Relaxed surfaces of Pd5PtSnSi2 (Pm)

Miller indices refer to the conventional cell with roughly a = 6.8 Å, b = 3.5 Å, c = 6.8 Å, beta = 120.0°. A slab's termination, or an adsorbate's site, needn't be the most stable one. Unless it was free, the lattice is the bulk crystal's, which may come from another functional.

A (111) slab (15 Pd, 3 Pt, 6 Si and 3 Sn atoms), relaxed in RPBE with the first 9 atoms held:
27
Lattice="7.6747 0 0 1.4637 7.5987 0 0 0 20.4152" pbc="T T F"
Si 6.868 0.948 9.593
Pd 2.261 6.681 9.599
Pd 4.254 4.534 10.083
Pd 4.549 1.455 10.188
Pd 6.816 3.336 10.191
Pt 6.875 6.36 10.362
Pd 1.614 1.554 10.703
Sn 1.422 4.485 10.782
Si 4.508 6.999 10.823
Si 2.251 6.419 7.218
Pd 4.001 4.795 7.271
Pd 0.721 1.263 7.695
Pd 7.611 7.085 7.722
Pd 5.849 2.566 7.774
Pt 1.042 4.407 7.999
Sn 3.091 2.429 8.063
Si 6.284 5.009 8.296
Pd 4.718 7.232 8.363
Pd 6.87 0.8 12.053
Si 5.294 2.693 12.269
Pd 5.316 5.087 12.548
Pd 2.979 3.279 12.599
Pd 2.819 6.491 12.564
Pt 3.873 0.549 12.785
Pd 7.69 3.314 12.978
Si 1.557 1.296 13.083
Sn 7.624 6.116 13.3

A (111) slab (15 Pd, 3 Pt, 6 Si and 3 Sn atoms), relaxed in RPBE with the first 14 atoms held:
27
Lattice="7.6747 0 0 1.4637 7.5987 0 0 0 20.4152" pbc="T T F"
Pd 4.001 4.795 6.021
Si 2.251 6.419 5.968
Pd 0.721 1.263 6.445
Pd 5.849 2.566 6.524
Pd 7.611 7.085 6.472
Pt 1.042 4.407 6.749
Sn 3.091 2.429 6.813
Si 6.284 5.009 7.046
Pd 4.718 7.232 7.113
Si 6.868 0.948 8.343
Pd 2.261 6.681 8.349
Pd 4.254 4.534 8.833
Pd 4.549 1.455 8.938
Pd 6.816 3.336 8.941
Pt 6.928 6.319 9.082
Pd 1.591 1.633 9.198
Sn 1.505 4.471 9.588
Si 4.589 6.903 9.573
Pd 7.003 0.678 10.776
Si 5.435 2.555 11.064
Pd 3.103 3.107 11.244
Pd 5.435 4.946 11.282
Pd 2.933 6.352 11.303
Pt 4.015 0.413 11.518
Si 1.681 1.168 11.62
Pd 7.811 3.211 11.693
Sn 7.698 6.028 12.082

A (111) slab (15 Pd, 3 Pt, 6 Si and 3 Sn atoms), relaxed in RPBE with the first 15 atoms held:
27
Lattice="7.6747 0 0 1.4637 7.5987 0 0 0 20.4152" pbc="T T F"
Sn 7.624 6.116 5.865
Si 1.557 1.296 6.082
Pd 7.69 3.314 6.188
Pt 3.873 0.549 6.381
Pd 2.979 3.279 6.566
Pd 5.316 5.087 6.617
Pd 2.819 6.491 6.601
Si 5.294 2.693 6.896
Pd 6.87 0.8 7.112
Si 4.508 6.999 8.343
Sn 1.422 4.485 8.383
Pd 1.614 1.554 8.462
Pt 6.875 6.36 8.803
Pd 4.549 1.455 8.977
Pd 6.816 3.336 8.974
Pd 4.223 4.563 9.119
Pd 2.193 6.736 9.433
Si 6.794 0.951 9.661
Pd 4.657 7.221 10.784
Si 6.289 4.995 10.869
Sn 3.093 2.423 11.121
Pt 1.063 4.406 11.141
Pd 5.852 2.558 11.412
Pd 0.72 1.249 11.477
Pd 7.602 7.045 11.481
Si 2.299 6.413 11.841
Pd 4.036 4.777 11.938

A (111) slab with O added as an adsorbate (1 O, 15 Pd, 3 Pt, 6 Si and 3 Sn atoms), relaxed in RPBE with the first 15 atoms held:
28
Lattice="7.6747 0 0 1.4637 7.5987 0 0 0 20.4152" pbc="T T F"
Sn 7.624 6.116 5.865
Si 1.557 1.296 6.082
Pd 7.69 3.314 6.188
Pt 3.873 0.549 6.381
Pd 2.979 3.279 6.566
Pd 5.316 5.087 6.617
Pd 2.819 6.491 6.601
Si 5.294 2.693 6.896
Pd 6.87 0.8 7.112
Si 4.508 6.999 8.343
Sn 1.422 4.485 8.383
Pd 1.614 1.554 8.462
Pt 6.875 6.36 8.803
Pd 4.549 1.455 8.977
Pd 6.816 3.336 8.974
Pd 4.213 4.522 9.151
Pd 2.259 6.706 9.539
Si 6.812 0.915 9.61
Si 6.368 4.968 10.835
Pd 4.743 7.265 10.754
Sn 3.131 2.521 11.127
Pt 1.08 4.45 11.138
Pd 0.735 1.324 11.381
Pd 5.836 2.521 11.387
Pd 7.601 7.083 11.48
Si 2.196 6.49 12.036
Pd 4.349 4.81 12.075
O 3.137 6.177 13.3

A (111) slab with O added as an adsorbate (1 O, 15 Pd, 3 Pt, 6 Si and 3 Sn atoms), relaxed in RPBE with the first 14 atoms held:
28
Lattice="7.6747 0 0 1.4637 7.5987 0 0 0 20.4152" pbc="T T F"
Pd 4.001 4.795 6.021
Si 2.251 6.419 5.968
Pd 0.721 1.263 6.445
Pd 5.849 2.566 6.524
Pd 7.611 7.085 6.472
Pt 1.042 4.407 6.749
Sn 3.091 2.429 6.813
Si 6.284 5.009 7.046
Pd 4.718 7.232 7.113
Si 6.868 0.948 8.343
Pd 2.261 6.681 8.349
Pd 4.254 4.534 8.833
Pd 4.549 1.455 8.938
Pd 6.816 3.336 8.941
Pt 6.915 6.337 9.066
Pd 1.616 1.57 9.372
Sn 1.491 4.428 9.574
Si 4.571 6.932 9.564
Pd 6.904 0.841 10.763
Si 5.348 2.765 10.933
Pd 3.088 3.233 11.344
Pd 5.353 5.155 11.285
Pd 2.816 6.443 11.273
Pt 3.995 0.504 11.492
Pd 7.585 3.428 11.77
Si 1.698 1.137 11.864
Sn 7.665 6.192 12.084
O 1.153 2.073 13.062

A (111) slab with CO added as an adsorbate (1 C, 1 O, 15 Pd, 3 Pt, 6 Si and 3 Sn atoms), relaxed in RPBE with the first 15 atoms held:
29
Lattice="7.6747 0 0 1.4637 7.5987 0 0 0 20.4152" pbc="T T F"
Sn 7.624 6.116 5.865
Si 1.557 1.296 6.082
Pd 7.69 3.314 6.188
Pt 3.873 0.549 6.381
Pd 2.979 3.279 6.566
Pd 5.316 5.087 6.617
Pd 2.819 6.491 6.601
Si 5.294 2.693 6.896
Pd 6.87 0.8 7.112
Si 4.508 6.999 8.343
Sn 1.422 4.485 8.383
Pd 1.614 1.554 8.462
Pt 6.875 6.36 8.803
Pd 4.549 1.455 8.977
Pd 6.816 3.336 8.974
Pd 4.23 4.552 9.133
Pd 2.201 6.736 9.417
Si 6.809 0.943 9.629
Si 6.298 5.044 10.847
Pd 4.66 7.211 10.785
Sn 3.047 2.473 11.008
Pt 1.08 4.451 11.134
Pd 0.744 1.243 11.468
Pd 5.867 2.516 11.496
Pd 7.627 7.063 11.476
Si 2.359 6.414 11.827
Pd 4.076 4.756 11.967
C 5.875 2.368 13.41
O 5.913 2.283 14.56

A (111) slab with CO added as an adsorbate (1 C, 1 O, 15 Pd, 3 Pt, 6 Si and 3 Sn atoms), relaxed in RPBE with the first 15 atoms held:
29
Lattice="7.6747 0 0 1.4637 7.5987 0 0 0 20.4152" pbc="T T F"
Sn 7.624 6.116 5.865
Si 1.557 1.296 6.082
Pd 7.69 3.314 6.188
Pt 3.873 0.549 6.381
Pd 2.979 3.279 6.566
Pd 5.316 5.087 6.617
Pd 2.819 6.491 6.601
Si 5.294 2.693 6.896
Pd 6.87 0.8 7.112
Si 4.508 6.999 8.343
Sn 1.422 4.485 8.383
Pd 1.614 1.554 8.462
Pt 6.875 6.36 8.803
Pd 4.549 1.455 8.977
Pd 6.816 3.336 8.974
Pd 4.215 4.558 9.133
Pd 2.19 6.738 9.424
Si 6.817 0.941 9.592
Pd 4.688 7.166 10.785
Si 6.322 5.003 10.886
Sn 3.082 2.477 11.056
Pt 1.076 4.497 11.147
Pd 0.793 1.206 11.47
Pd 5.901 2.416 11.457
Pd 7.621 7.155 11.594
Si 2.45 6.378 11.806
Pd 4.155 4.713 12.017
C 5.957 1.165 13.038
O 5.85 1.061 14.199
